Relaxed structures: amorphous SiO2/HfO2 with an oxide layer of 75% B and 25% Sr

Each slab has the added oxide between SiO2 below and HfO2 above. Learned potentials melted, quenched and relaxed it. DFT then relaxed only its middle, for up to 12 steps.

A slab (B6Hf24O107Si24Sr2), relaxed in r2SCAN:
163
Lattice="10.5 0 0 0 10.5 0 0 0 29" pbc="T T F"
O 7.792 6.409 5.416
O 9.318 0.576 5.53
O 5.131 6.697 5.524
O 4.4 3.028 5.606
O 6.5 4.325 5.569
O 0.735 9.336 5.554
O 9.634 3.344 5.7
O 1.735 3.892 5.791
O 2.828 7.731 5.813
O 7.236 1.981 5.855
O 10.344 5.91 5.907
Si 6.416 5.857 5.991
Si 8.843 1.992 6.19
Si 5.953 2.95 6.171
O 9.013 8.357 6.17
Si 0.259 4.372 6.31
Si 9.833 9.723 6.266
Si 9.035 6.769 6.372
Si 2.049 9.017 6.411
Si 3.193 3.701 6.519
O 2.794 10.474 6.519
Si 3.943 6.858 6.627
O 3.531 5.275 7
O 3.059 2.506 7.642
O 6.294 5.914 7.62
O 9.304 1.963 7.759
O 5.747 2.725 7.76
Si 2.815 0.906 7.871
O 0.318 4.396 7.938
O 8.743 6.346 7.944
O 4.352 7.884 7.863
O 1.593 8.544 7.894
O 9.842 10.011 7.866
Si 10.226 0.905 8.593
O 1.346 0.961 8.562
Si 7.461 5.685 8.722
O 3.918 0.04 8.757
O 7.516 4.09 9.039
Si 4.344 8.964 9.104
O 1.411 6.413 9.17
Si 6.328 2.986 9.27
Si 0.563 5.069 9.374
Si 1.729 7.969 9.403
O 7.064 1.718 9.943
O 5.747 8.927 9.889
O 7.426 6.621 10.027
O 3.184 8.3 10.013
O 9.655 0.867 10.103
O 5.13 3.539 10.243
O 9.685 5.338 10.21
O 1.383 4.158 10.422
O 0.789 8.54 10.596
Si 8.194 1.069 10.946
Si 8.665 6.265 11.019
Si 6.201 9.229 11.44
O 7.568 10.115 11.361
Si 4.74 4.074 11.754
O 9.386 7.443 11.796
O 5.251 5.616 11.871
Si 1.613 4.697 11.997
Si 0.461 7.763 11.998
Sr 0.79 1.49 12.095
O 1.324 6.357 12.116
O 4.96 9.944 12.124
O 8.725 1.924 12.163
O 3.179 4.224 12.151
O 7.855 5.489 12.184
O 2.922 0.697 12.262
O 6.529 7.859 12.309
B 4.142 0.449 12.666
Si 6.477 6.285 12.652
O 5.604 3.185 12.8
O 0.63 3.853 12.911
O 0.473 8.833 13.228
O 4.781 1.139 13.714
B 5.738 2.084 13.66
Sr 8.73 3.776 13.689
O 6.552 5.74 14.197
O 6.862 2.026 14.428
Si 10.286 9.049 14.726
O 9.141 10.198 14.8
O 2.771 6.827 15.14
O 5.081 7.257 15.071
O 9.695 7.571 15.124
B 5.625 5.996 15.172
B 3.838 7.706 15.385
O 0.982 9.47 15.725
Hf 7.951 0.985 15.796
O 8.992 2.7 15.796
O 5.311 5.073 16.11
O 3.72 8.87 16.067
O 9.358 5.493 16.209
B 9.886 6.751 16.203
B 2.523 6.162 16.315
O 6.307 0.025 16.388
O 2.042 4.931 16.476
O 0.167 7.263 17.277
O 6.979 2.576 17.448
Hf 8.942 3.881 17.385
O 2.857 6.954 17.444
Hf 1.801 8.963 17.405
Hf 5.287 9.354 17.445
O 6.586 7.854 17.539
O 0.224 2.518 17.61
Hf 5.501 3.945 17.739
O 3.656 2.881 17.787
O 8.618 0.587 18.022
Hf 1.732 3.767 18.085
O 3.303 10.201 18.125
O 7.384 4.979 18.179
O 10.323 4.755 18.601
O 0.652 10.043 18.561
O 5.087 5.383 19.033
O 5.561 0.136 19.051
Hf 10.379 1.223 19.058
Hf 7.133 1.401 19.115
Hf 6.899 6.724 19.071
Hf 3.762 1.346 19.178
Hf 0.138 6.576 19.223
Hf 3.529 6.581 19.311
O 2.095 5.177 19.438
O 1.849 2.214 19.619
O 5.407 2.628 19.639
O 8.806 7.39 19.61
O 1.787 7.825 19.616
O 8.784 2.537 19.699
O 5.161 7.862 19.683
O 0.057 1.332 21.327
O 3.554 1.333 21.327
O 7.055 1.334 21.328
O 0.056 6.583 21.319
O 3.557 6.584 21.319
O 7.058 6.584 21.32
O 0.057 3.859 21.517
O 3.553 3.859 21.514
O 7.055 3.86 21.516
O 0.056 9.111 21.516
O 3.561 9.112 21.515
O 7.059 9.113 21.513
Hf 1.805 2.742 21.809
Hf 5.304 2.744 21.806
Hf 8.805 2.744 21.808
Hf 1.809 7.996 21.799
Hf 5.309 7.996 21.8
Hf 8.807 7.995 21.802
Hf 0.057 0.079 22.91
Hf 3.559 0.079 22.909
Hf 7.058 0.08 22.91
Hf 0.058 5.331 22.904
Hf 3.555 5.332 22.902
Hf 7.056 5.332 22.904
O 1.804 1.372 23.285
O 5.302 1.376 23.282
O 8.808 1.374 23.282
O 1.807 4.182 23.334
O 5.304 4.186 23.328
O 8.805 4.184 23.331
O 1.805 6.624 23.271
O 5.307 6.627 23.274
O 8.809 6.625 23.276
O 1.809 9.43 23.329
O 5.311 9.433 23.331
O 8.805 9.431 23.334

A slab (B6Hf24O107Si24Sr2), relaxed in r2SCAN:
163
Lattice="10.5 0 0 0 10.5 0 0 0 29" pbc="T T F"
O 3.676 7.601 5.359
O 3.082 10.198 5.492
O 2.661 4.949 5.649
O 5.307 5.463 5.574
O 2.122 2.226 5.655
O 0.123 4.007 5.85
O 5.762 9.239 5.865
Si 3.829 6.07 5.956
Si 4.127 9.036 6.038
O 0.396 0.261 6.083
O 7.866 4.524 6.107
O 7.292 7.121 6.099
Si 1.979 0.696 6.231
O 8.884 2.026 6.208
Si 1.704 3.715 6.212
O 8.358 9.813 6.162
Si 9.169 3.607 6.533
Si 6.698 5.622 6.455
Si 7.172 8.71 6.531
Si 9.377 0.523 6.661
O 3.804 6.419 7.538
O 4.008 9.13 7.654
O 2.336 0.606 7.826
O 1.901 3.538 7.814
O 6.119 5.39 8.006
O 9.402 3.874 8.118
O 7.287 8.563 8.165
O 9.405 0.626 8.288
O 8.967 6.445 8.402
Si 3.455 10.267 8.65
Si 4.685 5.792 8.73
Si 9.754 5.168 9.023
O 0.86 5.498 9.075
Si 8.414 7.812 9.076
O 4.608 0.813 9.172
Si 2.035 4.349 9.193
O 9.683 8.801 9.345
O 3.614 4.718 9.363
Si 9.622 10.38 9.695
O 2.779 9.421 9.864
O 5.037 6.679 10.036
O 6.176 9.638 10.403
O 1.617 3.44 10.454
O 9.244 5.102 10.542
O 7.736 7.56 10.509
O 0.33 0.387 10.628
Si 5.239 0.425 10.641
O 8.345 0.156 10.66
O 8.652 2.668 10.894
O 6.187 1.621 11.163
Si 7.77 1.456 11.446
Si 7.001 8.677 11.409
Si 3.024 9.234 11.465
Si 4.819 6.904 11.63
Si 9.038 4.018 11.697
O 4.134 10.422 11.733
O 3.372 7.659 11.806
Si 1.439 3.312 12.055
Si 0.765 0.384 12.205
O 5.764 8.049 12.236
O 1.567 1.754 12.439
O 1.725 9.591 12.357
O 10.434 3.813 12.5
O 5.393 5.63 12.501
O 7.779 4.329 12.648
O 7.939 9.031 12.703
O 2.512 4.186 12.844
O 7.975 1.329 13.041
Si 6.823 5.432 13.335
O 10.111 0.309 13.354
O 7.763 6.75 13.355
O 4.407 2.991 13.663
B 7.677 8.077 13.702
B 8.894 0.716 13.839
B 3.546 4.089 13.802
O 5.387 0.535 14.708
O 3.509 4.95 14.82
Si 4.45 1.874 14.858
O 6.464 5.053 14.855
O 7.364 8.465 14.94
O 2.906 1.381 15.019
O 8.539 0.598 15.181
O 0.524 6.825 15.269
O 1.252 9.274 15.526
B 0.497 8.22 15.606
Hf 6.663 10.101 15.855
Sr 1.489 4.38 16.057
B 6.893 4.56 16.088
O 0.205 2.297 16.216
O 5.023 2.636 16.171
O 7.89 3.626 16.181
Hf 1.663 0.816 16.421
Sr 4.474 6.698 16.357
B 10.209 6.698 16.441
O 9.994 8.081 16.669
Hf 8.808 1.998 16.793
O 6.26 5.18 17.146
O 10.014 5.656 17.22
O 5.869 8.866 17.209
O 7.13 0.809 17.393
O 10.459 0.143 17.701
O 2.79 2.012 17.652
O 3.282 4.813 17.657
O 2.595 10.012 17.732
Hf 4.47 3.175 17.968
O 2.293 7.265 18.035
Hf 0.964 8.75 18.205
O 6.448 3.222 18.698
O 8.792 2.073 18.857
O 4.944 6.861 19.078
O 7.628 6.955 19.074
Hf 6.238 8.474 19.127
O 4.761 1.598 19.293
Hf 6.461 5.271 19.257
Hf 2.992 5.884 19.326
O 10.305 7.696 19.336
Hf 3.011 0.627 19.362
Hf 6.786 1.335 19.38
Hf 9.773 5.876 19.39
Hf 10.313 0.972 19.55
O 1.401 1.932 19.741
O 1.117 5.039 19.755
O 7.736 9.931 19.765
O 4.538 4.478 19.865
O 8.262 4.607 19.943
O 4.67 9.628 19.896
O 1.217 9.839 19.914
O 2.896 0.562 21.517
O 6.396 0.565 21.511
O 9.887 0.564 21.513
O 2.898 5.814 21.521
O 6.4 5.817 21.523
O 9.889 5.815 21.525
O 2.9 3.285 21.71
O 6.397 3.288 21.715
O 9.895 3.288 21.713
O 2.899 8.535 21.712
O 6.402 8.534 21.716
O 9.898 8.535 21.713
Hf 1.149 4.402 22.002
Hf 4.649 4.401 22.003
Hf 8.146 4.405 22.006
Hf 1.148 9.65 21.998
Hf 4.651 9.649 21.997
Hf 8.148 9.651 21.997
Hf 2.898 1.812 23.1
Hf 6.397 1.811 23.1
Hf 9.895 1.814 23.099
Hf 2.899 7.065 23.105
Hf 6.4 7.064 23.109
Hf 9.898 7.065 23.109
O 1.141 0.517 23.469
O 4.65 0.515 23.47
O 8.143 0.518 23.471
O 1.149 2.958 23.522
O 4.646 2.957 23.529
O 8.146 2.96 23.529
O 1.149 5.768 23.476
O 4.649 5.767 23.479
O 8.146 5.768 23.487
O 1.149 8.21 23.527
O 4.649 8.209 23.527
O 8.151 8.213 23.531

A slab (B6Hf24O107Si24Sr2), relaxed in r2SCAN:
163
Lattice="10.5 0 0 0 10.5 0 0 0 29" pbc="T T F"
O 2.317 4.683 5.348
O 4.77 3.497 5.541
O 10.159 4.002 5.51
O 4.715 6.122 5.618
O 7.372 3.883 5.9
Si 3.841 4.795 5.94
O 1.594 2.268 6.121
Si 1.159 3.825 6.136
O 6.919 7.622 6.152
O 6.469 1.469 6.373
Si 6.066 3.047 6.424
O 2.811 0.039 6.494
Si 8.874 3.632 6.462
O 8.157 9.908 6.494
Si 5.41 7.195 6.628
O 4.389 8.449 6.696
O 8.982 2.022 6.755
O 9.612 7.793 6.908
Si 8.081 8.376 7.036
Si 7.846 0.887 7.051
Si 2.26 1.358 7.27
Si 3.17 9.232 7.387
O 3.602 4.779 7.539
O 1.856 8.238 7.554
O 1.033 4.197 7.723
O 8.996 4.578 7.784
O 5.712 3.369 7.996
Si 0.318 7.854 8.029
O 3.384 2.216 8.082
O 5.585 6.609 8.143
O 1.217 0.791 8.373
Si 4.162 3.597 8.481
O 7.768 0.681 8.636
Si 10.361 4.846 8.637
O 7.567 8.204 8.595
O 0.245 6.421 8.803
O 3.718 9.927 8.763
O 10.392 9.069 9.005
Si 6.628 7.089 9.292
Si 0.545 10.448 9.547
O 7.394 5.781 9.883
Si 8.312 1.078 10.091
O 3.964 3.932 10.051
O 10.359 4.221 10.098
O 9.86 0.711 10.26
Si 3.31 9.939 10.343
O 8.306 2.644 10.483
O 5.995 7.864 10.59
O 1.749 10.288 10.587
O 4.28 0.588 10.927
O 7.447 0.25 11.143
Si 9.484 3.493 11.234
O 3.378 8.644 11.341
Si 7.25 5.315 11.448
Si 4.391 4.065 11.63
O 6.005 4.303 11.56
B 6.594 7.86 11.836
O 0.041 2.71 12.145
O 8.595 4.606 12.052
O 7.292 6.757 12.24
O 3.992 2.672 12.422
O 3.686 5.299 12.416
Si 4.33 1.093 12.459
O 6.549 8.938 12.67
Si 7.01 10.479 12.651
Si 3.142 8.784 12.953
O 5.81 0.972 13.092
O 0.203 0.239 13.332
O 3.538 10.398 13.332
Si 0.189 1.842 13.53
O 4.178 7.723 13.608
O 1.754 8.541 13.737
O 8.107 0.273 13.777
Si 4.302 6.043 13.787
O 5.792 5.589 13.925
O 9.266 2.292 14.279
O 1.479 2.295 14.393
B 8.321 1.377 14.621
O 9.056 8.09 14.661
Hf 0.231 9.306 14.754
Sr 7.852 5.605 14.916
O 3.418 5.769 15.129
B 8.11 8.678 15.433
O 6.8 8.191 15.509
O 7.618 1.485 15.757
Sr 4.55 9.697 15.815
O 0.283 0.476 15.93
O 8.471 9.749 16.214
Hf 1.65 1.886 16.362
O 5.919 5.174 16.498
B 7.587 0.449 16.741
B 6.497 7.734 16.825
O 0.548 8.604 16.801
O 3.285 0.883 17.025
O 0.975 3.56 17.033
Hf 4.061 5.795 16.988
O 6.29 0.058 17.146
O 8.037 4.367 17.223
O 5.19 7.687 17.182
B 6.68 4.439 17.335
O 7.566 7.378 17.536
O 2.849 7.293 17.768
Hf 10.084 10.283 17.791
O 3.338 4.136 17.867
O 8.319 0.778 17.974
O 1.111 0.851 18.328
O 6.139 3.783 18.41
Hf 0.981 7.555 18.593
O 10 6.25 18.661
Hf 1.179 4.037 18.921
Hf 6.458 0.433 19.148
Hf 3.072 0.586 19.085
O 4.67 9.682 19.128
O 9.99 8.843 19.188
O 4.774 1.744 19.328
O 10.012 3.193 19.273
Hf 8.209 3.838 19.256
O 4.675 5.888 19.256
Hf 8.435 7.428 19.322
Hf 4.021 7.78 19.388
Hf 4.395 3.774 19.496
O 2.237 9.017 19.688
O 2.379 2.557 19.752
O 1.843 5.828 19.762
O 7.255 9.155 19.802
O 7.324 2.165 19.906
O 7.545 5.701 19.87
O 3.417 0.495 21.435
O 8.668 0.488 21.443
O 3.415 3.997 21.44
O 8.666 3.994 21.443
O 3.411 7.504 21.438
O 8.663 7.493 21.442
O 0.891 0.496 21.63
O 6.143 0.494 21.636
O 0.89 3.997 21.631
O 6.142 3.995 21.637
O 0.886 7.497 21.631
O 6.138 7.495 21.634
Hf 2.007 2.246 21.921
Hf 7.257 2.244 21.929
Hf 2.004 5.748 21.922
Hf 7.254 5.747 21.928
Hf 2.006 9.246 21.919
Hf 7.256 9.245 21.927
Hf 4.67 0.493 23.021
Hf 9.925 0.492 23.023
Hf 4.67 3.994 23.024
Hf 9.922 3.994 23.024
Hf 4.667 7.496 23.022
Hf 9.92 7.495 23.024
O 0.571 2.244 23.444
O 3.379 2.247 23.392
O 5.819 2.244 23.45
O 8.631 2.247 23.398
O 0.569 5.745 23.447
O 5.816 5.745 23.45
O 8.629 5.747 23.397
O 3.375 5.75 23.393
O 0.571 9.245 23.447
O 5.818 9.243 23.449
O 8.629 9.244 23.4
O 3.378 9.251 23.393

A slab (B6Hf24O107Si24Sr2), relaxed in r2SCAN:
163
Lattice="10.5 0 0 0 10.5 0 0 0 29" pbc="T T F"
O 1.498 8.148 5.282
O 4.139 8.991 5.411
O 9.318 9.075 5.383
O 3.448 6.298 5.701
O 6.758 9.815 5.651
Si 2.994 7.885 5.885
Si 0.307 8.926 6.073
O 0.81 10.486 6.176
Si 5.265 9.789 6.337
Si 8.231 9.89 6.31
O 5.073 0.924 6.512
O 8.931 0.849 6.701
O 4.364 3.748 6.742
O 0.397 2.699 6.954
Si 3.603 5.219 6.962
Si 0.012 1.104 7.064
Si 4.455 2.186 7.349
O 2.082 4.79 7.393
O 2.952 1.601 7.547
O 2.825 8.132 7.492
O 10.45 8.149 7.491
O 5.263 8.869 7.715
O 8.076 9.159 7.743
Si 1.056 3.74 8.062
O 4.382 6.175 8.07
O 8.307 6.559 8.162
Si 9.045 8.014 8.32
Si 4.171 7.804 8.351
O 0.596 0.721 8.562
O 5.297 2.321 8.748
Si 2.056 1.378 8.88
O 6.665 4.502 8.863
O 10.365 4.466 8.869
O 1.787 2.934 9.289
Si 7.525 5.793 9.387
Si 6.026 3.307 9.756
O 9.494 8.382 9.81
O 2.912 0.67 10.018
O 4.03 7.912 9.988
O 6.846 6.997 10.283
Si 9.764 4.176 10.378
O 8.486 5.14 10.488
O 4.851 3.992 10.588
O 7.031 2.501 10.679
O 9.483 2.676 10.84
O 8.794 0.275 10.878
Si 9.457 9.332 11.102
O 2.053 6.848 11.309
Si 3.637 7.217 11.401
Si 8.157 1.661 11.525
O 0.175 4.897 11.526
Si 2.962 1.042 11.59
O 6.196 9.078 11.643
Si 7.136 7.752 11.707
O 0.442 9.572 11.7
O 4.373 5.862 11.916
Si 4.062 3.928 11.975
O 1.429 1.206 12.135
O 3.848 2.269 12.056
Si 1.479 5.575 12.116
O 8.595 8.377 12.116
O 2.476 4.286 12.154
O 3.503 10.205 12.247
O 6.872 0.759 12.399
B 6.224 10.129 12.549
B 0.72 0.075 12.591
O 3.989 7.928 12.897
O 6.821 6.805 12.975
O 8.659 2.138 13.068
O 4.884 4.098 13.428
Sr 0.485 2.995 13.607
Si 3.96 9.449 13.583
O 1.204 5.888 13.679
O 5.53 9.888 13.785
O 0.337 0.084 13.866
Hf 5.185 6.239 13.874
Si 8.126 2.152 14.623
B 2.057 5.494 14.706
O 6.584 2.61 14.76
O 2.932 9.609 14.777
O 3.193 6.221 14.949
Si 5.249 3.461 14.953
O 9.214 3.173 15.277
O 1.782 4.341 15.336
O 5.554 7.462 15.45
Sr 7.743 8.973 15.416
O 8.4 0.864 15.589
O 5.525 4.947 15.577
O 4.05 2.68 15.653
Hf 1.174 10.204 15.698
O 1.146 1.77 15.816
O 10.35 8.602 15.762
O 10.041 6.437 16.746
Hf 4.301 6.518 16.712
Hf 2.418 3.087 16.816
B 0.03 7.703 16.796
Hf 9.705 2.088 16.99
O 3.587 8.183 17.369
O 2.463 10.275 17.373
O 0.05 0.256 17.501
O 3.352 4.824 17.524
B 3.61 9.525 17.542
O 0.555 3.463 17.718
O 8.335 3.663 17.732
O 0.738 8.144 17.9
O 7.552 8.857 17.909
O 4.727 10.176 17.991
Hf 9.755 5.132 18.242
O 5.259 6.189 18.53
O 8.686 1.369 18.722
O 3.67 2.509 18.785
O 8.266 6.22 19.003
Hf 6.801 7.385 19.003
Hf 0.87 9.712 18.994
Hf 4.231 4.473 19.308
O 0.672 6.007 19.372
Hf 7.788 10.241 19.444
Hf 7.774 2.988 19.507
Hf 4.34 0.734 19.589
O 6.302 1.237 19.703
O 6.03 3.935 19.993
O 9.582 9.443 20.007
O 2.678 9.851 19.965
O 9.456 3.885 20.09
O 6.25 8.977 20.124
O 2.381 4.555 20.156
B 1.261 5.353 20.319
O 0.854 0.109 21.693
O 4.339 0.102 21.687
O 7.859 0.103 21.692
O 0.856 5.358 21.688
O 4.355 5.354 21.691
O 7.837 5.357 21.692
O 0.849 2.835 21.89
O 4.348 2.825 21.874
O 7.844 2.831 21.88
O 0.854 8.081 21.88
O 4.352 8.077 21.882
O 7.855 8.081 21.89
Hf 2.602 3.948 22.171
Hf 9.596 3.946 22.173
Hf 6.094 3.95 22.175
Hf 2.603 9.199 22.173
Hf 6.102 9.192 22.172
Hf 9.606 9.2 22.179
Hf 0.85 1.362 23.276
Hf 4.346 1.361 23.268
Hf 7.847 1.364 23.271
Hf 0.854 6.614 23.27
Hf 4.351 6.611 23.275
Hf 7.85 6.61 23.277
O 2.598 0.07 23.648
O 6.096 0.07 23.635
O 2.603 5.321 23.642
O 9.599 5.321 23.639
O 9.604 0.072 23.65
O 2.603 2.513 23.699
O 6.094 2.511 23.699
O 9.592 2.511 23.698
O 6.096 5.319 23.653
O 2.601 7.763 23.701
O 6.101 7.761 23.702
O 9.606 7.761 23.702

A slab (B6Hf24O107Si24Sr2), relaxed in r2SCAN:
163
Lattice="10.5 0 0 0 10.5 0 0 0 29" pbc="T T F"
O 9.98 6.447 5.352
O 8.835 9.25 5.373
O 1.002 4.284 5.698
O 8.344 1.584 5.779
Si 9.176 7.733 5.991
O 3.7 4.014 6.116
O 8.813 4.104 6.094
O 5.351 8.254 6.146
O 4.013 0.08 6.154
O 2.123 1.965 6.219
Si 10.143 5.045 6.193
O 7.734 7.048 6.183
Si 8.335 0.041 6.302
O 6.27 3.27 6.364
Si 2.203 3.553 6.524
Si 7.845 2.907 6.615
O 1.362 9.98 6.578
O 6.756 10.362 6.641
O 5.545 5.747 6.734
Si 2.582 0.539 6.806
Si 5.262 9.753 6.77
Si 5.084 4.227 6.932
Si 6.294 7.138 6.864
O 10.095 8.07 7.287
O 9.394 0.018 7.557
Si 0.196 9.522 7.643
O 10.331 5.324 7.795
O 1.98 3.914 8.112
O 7.871 2.614 8.23
O 2.798 0.661 8.405
O 6.611 7.559 8.411
O 4.989 9.603 8.357
O 4.756 4.007 8.502
Si 0.583 4.335 8.842
O 10.26 2.956 9.014
O 0.914 9.46 9.091
Si 6.101 8.8 9.295
Si 8.808 2.55 9.534
Si 2.118 10.37 9.68
O 7.364 9.676 9.798
Si 4.678 3.647 10.069
O 8.981 1.127 10.239
O 0.884 5.042 10.247
O 3.028 9.184 10.233
O 4.936 2.063 10.345
O 8.268 3.622 10.614
O 5.415 8.238 10.628
O 3.265 4.029 10.745
O 5.813 4.541 10.832
O 1.701 0.857 10.912
Si 8.009 0.073 10.981
Si 4.137 8.903 11.344
Si 1.855 4.45 11.4
Si 7.294 4.582 11.436
O 6.869 0.963 11.705
Si 5.293 1.249 11.723
O 7.97 6.079 11.668
O 4.5 10.369 11.911
O 1.11 3.166 12.079
O 8.861 9.776 12.104
Si 1.395 1.573 12.345
O 3.615 7.765 12.312
O 2.063 5.567 12.52
O 4.924 2.246 12.942
O 0.109 0.958 13.125
O 7.336 4.3 13.088
Si 2.53 6.973 13.171
O 2.673 1.576 13.345
Si 8.095 5.821 13.299
O 1.248 7.939 13.327
Si 9.449 10.345 13.535
B 3.798 2.267 13.725
O 6.898 6.682 14.093
B 6.302 7.846 14.074
O 5.752 8.931 14.102
O 9.37 5.742 14.18
O 8.156 0.442 14.297
O 3.37 6.601 14.489
B 0.659 8.28 14.531
O 10.116 9.192 14.463
O 3.915 3.066 14.824
B 7.588 1.359 15.184
Sr 0.002 3.929 15.286
Sr 6.293 3.986 15.401
O 6.253 1.514 15.461
B 3.487 5.696 15.481
O 2.509 4.755 15.749
O 1.164 7.731 15.654
O 8.523 2.22 15.774
B 2.98 3.317 15.928
O 1.871 2.458 15.951
O 4.628 5.747 16.223
O 3.772 3.18 17.226
O 7.048 5.642 17.43
O 10.307 5.737 17.368
O 3.428 0.512 17.46
O 10.433 0.517 17.508
O 6.954 8.154 17.517
O 7.076 0.416 17.558
Hf 5.322 1.48 17.608
O 6.848 2.968 17.626
O 10.379 3.036 17.608
Hf 1.42 7.135 17.552
O 3.444 7.926 17.569
O 10.208 8.255 17.652
Hf 1.618 1.571 17.759
Hf 8.7 1.687 17.845
Hf 5.31 6.946 17.756
Hf 8.646 6.894 17.934
O 1.915 5.39 18.713
Hf 0.008 4.39 19
Hf 3.443 9.495 18.973
Hf 3.503 4.137 19.052
Hf 6.944 4.3 19.058
O 5.08 5.417 19.073
Hf 6.975 9.542 19.056
Hf 10.422 9.62 19.094
O 5.198 0.112 19.155
O 1.722 0.114 19.282
O 8.724 5.444 19.346
O 8.712 0.196 19.37
O 1.769 2.883 19.407
O 1.607 8.111 19.412
O 5.118 2.813 19.462
O 8.646 2.933 19.493
O 5.212 8.123 19.487
O 8.596 8.124 19.556
O 3.421 4.02 21.147
O 6.925 4.024 21.149
O 10.422 4.021 21.143
O 3.436 9.274 21.154
O 6.931 9.275 21.159
O 10.427 9.27 21.156
O 3.427 1.498 21.344
O 10.427 1.496 21.338
O 10.427 6.75 21.342
O 3.427 6.75 21.342
O 6.927 6.751 21.349
O 6.927 1.501 21.351
Hf 1.676 2.615 21.628
Hf 5.176 2.616 21.635
Hf 8.678 2.616 21.632
Hf 1.678 7.866 21.637
Hf 5.178 7.867 21.641
Hf 8.678 7.869 21.642
Hf 3.428 0.032 22.736
Hf 6.929 0.033 22.74
Hf 10.429 0.034 22.734
Hf 3.423 5.28 22.728
Hf 6.925 5.281 22.733
Hf 10.425 5.279 22.727
O 1.674 3.99 23.097
O 5.174 3.99 23.102
O 8.676 3.992 23.101
O 1.681 9.241 23.106
O 5.179 9.243 23.11
O 8.679 9.242 23.114
O 1.675 1.183 23.159
O 5.175 1.183 23.164
O 8.682 1.184 23.161
O 1.676 6.43 23.157
O 5.173 6.429 23.164
O 8.678 6.431 23.162

A slab (B6Hf24O107Si24Sr2), relaxed in r2SCAN:
163
Lattice="10.5 0 0 0 10.5 0 0 0 29" pbc="T T F"
O 6.786 10.088 5.353
O 4.285 0.281 5.546
O 1.712 0.873 5.481
O 9.535 0.22 5.558
O 4.627 8.132 5.612
O 7.779 2.079 5.912
O 3.583 2.873 5.905
O 4.343 5.45 5.86
O 2.183 6.984 5.928
Si 5.308 9.598 5.963
Si 8.001 0.454 6.091
Si 3.167 1.306 6.114
O 9.868 6.897 6.237
Si 0.483 0.132 6.293
Si 3.774 6.914 6.324
O 8.024 4.979 6.504
O 0.832 9.074 6.566
Si 4.42 4.039 6.688
Si 0.841 7.464 6.715
Si 7.532 3.424 6.836
O 5.934 3.531 6.894
Si 8.569 6.41 7.126
O 7.524 7.674 7.368
O 5.565 9.463 7.56
O 7.997 10.326 7.62
O 0.487 0.898 7.74
O 3.092 1.121 7.719
O 3.866 6.94 7.968
Si 7.041 9.083 8.122
O 8.294 2.97 8.187
O 3.903 4.361 8.202
O 1.005 6.893 8.239
O 9.058 6.115 8.637
Si 1.804 0.98 8.684
Si 3.947 5.738 9.075
O 1.85 9.952 9.31
Si 10.329 6.758 9.38
Si 7.667 3.037 9.711
O 6.768 8.878 9.704
O 5.413 5.977 9.823
O 1.794 1.962 9.957
O 6.283 2.327 9.956
O 7.566 4.623 10.016
O 9.79 8.101 10.16
O 4.202 9.451 10.221
O 2.965 5.494 10.306
O 0.454 5.87 10.558
Si 2.627 9.393 10.608
O 8.862 2.546 10.717
Si 6.724 5.709 10.797
Si 5.633 9.146 10.85
O 2.191 7.887 11.016
Sr 4.403 3.08 11.091
Si 1.866 6.283 11.262
O 7.776 6.847 11.273
Si 1.568 1.467 11.546
Si 8.942 7.931 11.552
O 2.411 0.076 11.731
O 6.187 10.419 11.72
O 0.053 1.082 11.928
O 5.445 7.922 11.907
O 8.316 9.37 11.947
O 6.168 4.986 12.147
B 7.496 10.434 12.068
Si 9.229 1.986 12.156
O 2.146 2.735 12.302
O 7.994 1.046 12.715
O 1.929 5.694 12.713
O 9.87 7.539 12.818
B 4.747 7.811 13.104
O 9.485 3.022 13.356
O 4.213 4.128 13.418
O 3.973 8.825 13.538
Si 5.428 5.155 13.587
O 1.667 8.41 13.746
O 4.951 6.682 13.836
Hf 2.255 4.04 13.944
Si 0.163 8.001 14.178
B 2.773 9.075 14.217
O 6.384 4.661 14.807
O 2.545 2.426 14.981
Si 9.851 2.997 14.965
O 9.892 9.175 14.993
O 0.393 4.216 15.122
O 2.731 9.97 15.21
Sr 8.2 0.336 15.255
O 10.455 1.556 15.389
O 0.165 6.918 15.382
O 2.615 5.41 15.507
O 8.494 3.161 15.786
Hf 1.832 1.008 16.114
B 5.916 4.524 16.088
O 4.821 5.236 16.48
B 3.479 5.274 16.546
Hf 0.734 5.488 16.827
B 7.826 2.875 17.015
O 6.509 3.728 17.02
Hf 9.998 8.382 17.001
O 7.456 1.512 17.178
O 8.244 9.392 17.176
O 9.347 6.416 17.535
O 0.706 10.067 17.454
O 2.634 1.843 17.669
O 2.809 5.196 17.745
O 1.261 7.244 17.741
O 0.608 3.781 18.031
O 8.395 3.408 18.261
O 5.46 0.006 18.354
Hf 7.547 0.097 18.68
O 4.254 7.784 18.884
Hf 2.604 3.321 19.008
O 4.527 3.488 19.031
O 9.37 1.06 19.217
Hf 6.418 3.521 19.193
O 9.674 8.596 19.22
Hf 2.537 6.96 19.275
Hf 0.392 10.242 19.395
Hf 9.938 3.155 19.54
Hf 8.694 6.569 19.457
Hf 4.838 9.434 19.718
O 7.028 5.337 19.841
O 6.851 1.726 19.935
O 1.271 1.837 19.919
O 1.861 8.8 19.935
O 6.77 8.885 19.888
O 1.984 5.14 19.988
O 9.782 5.136 19.982
O 3.127 3.434 21.535
O 8.379 3.43 21.531
O 3.128 6.933 21.534
O 8.377 6.929 21.532
O 3.127 10.431 21.534
O 8.377 10.429 21.532
O 0.599 3.43 21.73
O 5.85 3.429 21.729
O 0.6 6.932 21.729
O 5.848 6.929 21.727
O 0.6 10.432 21.73
O 5.848 10.43 21.727
Hf 1.712 1.681 22.018
Hf 6.962 1.68 22.014
Hf 1.712 5.183 22.018
Hf 6.963 5.18 22.014
Hf 1.714 8.682 22.017
Hf 6.962 8.68 22.015
Hf 4.377 3.43 23.119
Hf 9.625 3.429 23.118
Hf 4.376 6.929 23.118
Hf 9.625 6.929 23.117
Hf 4.376 10.429 23.119
Hf 9.626 10.429 23.119
O 0.27 1.679 23.542
O 3.078 1.683 23.492
O 5.521 1.679 23.54
O 8.328 1.682 23.489
O 0.269 5.18 23.54
O 3.078 5.186 23.494
O 5.521 5.179 23.54
O 8.328 5.181 23.49
O 0.27 8.68 23.542
O 3.079 8.683 23.493
O 5.521 8.679 23.538
O 8.328 8.681 23.49
